Relaxed structures: I4/mmm MoSi2(001) on I-4 Ni3P(110)

8 cells of MoSi2(001) on 3 of Ni3P(110), with [1-10] along [1-13]; the film is strained by +1.2% and −2.2% in the plane and +0.5% along its normal. The learned potential PET-MAD placed the film on the substrate, for up to three pairs of terminations. DFT then relaxed up to 6 Å on each side of the interface, with the rest of the substrate held and the rest of the film rigid, and the same atoms of each slab alone.

The strained slab of I4/mmm MoSi2(001) alone (24 Mo and 48 Si atoms), relaxed in r2SCAN+rVV10:
72
Lattice="6.4754 6.2539 0 -6.4754 6.2539 0 0 0 24" pbc="T T F"
Si 0.115 2.37 6.894
Si -3.123 5.497 6.895
Si 0.115 5.497 6.894
Si 3.352 5.497 6.894
Si -3.123 8.624 6.894
Si 0.115 8.624 6.894
Si 3.352 8.624 6.895
Si 0.115 11.751 6.895
Mo -1.504 3.933 8.116
Mo 1.733 3.933 8.116
Mo -4.742 7.06 8.116
Mo -1.504 7.06 8.116
Mo 1.733 7.06 8.116
Mo 4.971 7.06 8.116
Mo -1.504 10.187 8.116
Mo 1.733 10.187 8.116
Si 0.114 2.37 9.389
Si -3.123 5.497 9.389
Si 0.114 5.497 9.389
Si 3.352 5.497 9.389
Si -3.123 8.624 9.389
Si 0.114 8.624 9.389
Si 3.352 8.624 9.389
Si 0.114 11.751 9.389
Si -1.505 3.934 10.694
Si 1.733 3.934 10.694
Si -4.743 7.061 10.694
Si -1.505 7.061 10.694
Si 1.733 7.061 10.694
Si 4.97 7.061 10.694
Si -1.505 10.188 10.694
Si 1.733 10.188 10.694
Mo 0.114 2.37 12.002
Mo -3.124 5.497 12.002
Mo 0.114 5.497 12.002
Mo 3.351 5.497 12.002
Mo -3.124 8.624 12.002
Mo 0.114 8.624 12.002
Mo 3.351 8.624 12.002
Mo 0.114 11.751 12.002
Si -1.505 3.934 13.278
Si 1.733 3.934 13.278
Si -4.743 7.061 13.278
Si -1.505 7.061 13.278
Si 1.733 7.061 13.278
Si 4.971 7.061 13.278
Si -1.505 10.188 13.278
Si 1.733 10.188 13.278
Si 0.114 2.369 14.585
Si -3.124 5.496 14.585
Si 0.114 5.496 14.585
Si 3.352 5.496 14.585
Si -3.124 8.623 14.585
Si 0.114 8.623 14.585
Si 3.352 8.623 14.585
Si 0.114 11.75 14.585
Mo -1.506 3.933 15.838
Mo 1.732 3.933 15.838
Mo -4.743 7.06 15.838
Mo -1.506 7.06 15.838
Mo 1.732 7.06 15.838
Mo 4.97 7.06 15.838
Mo -1.506 10.187 15.838
Mo 1.732 10.187 15.838
Si 0.115 2.368 17.089
Si -3.122 5.495 17.089
Si 0.115 5.495 17.089
Si 3.353 5.495 17.089
Si -3.122 8.622 17.089
Si 0.115 8.622 17.089
Si 3.353 8.622 17.089
Si 0.115 11.749 17.089
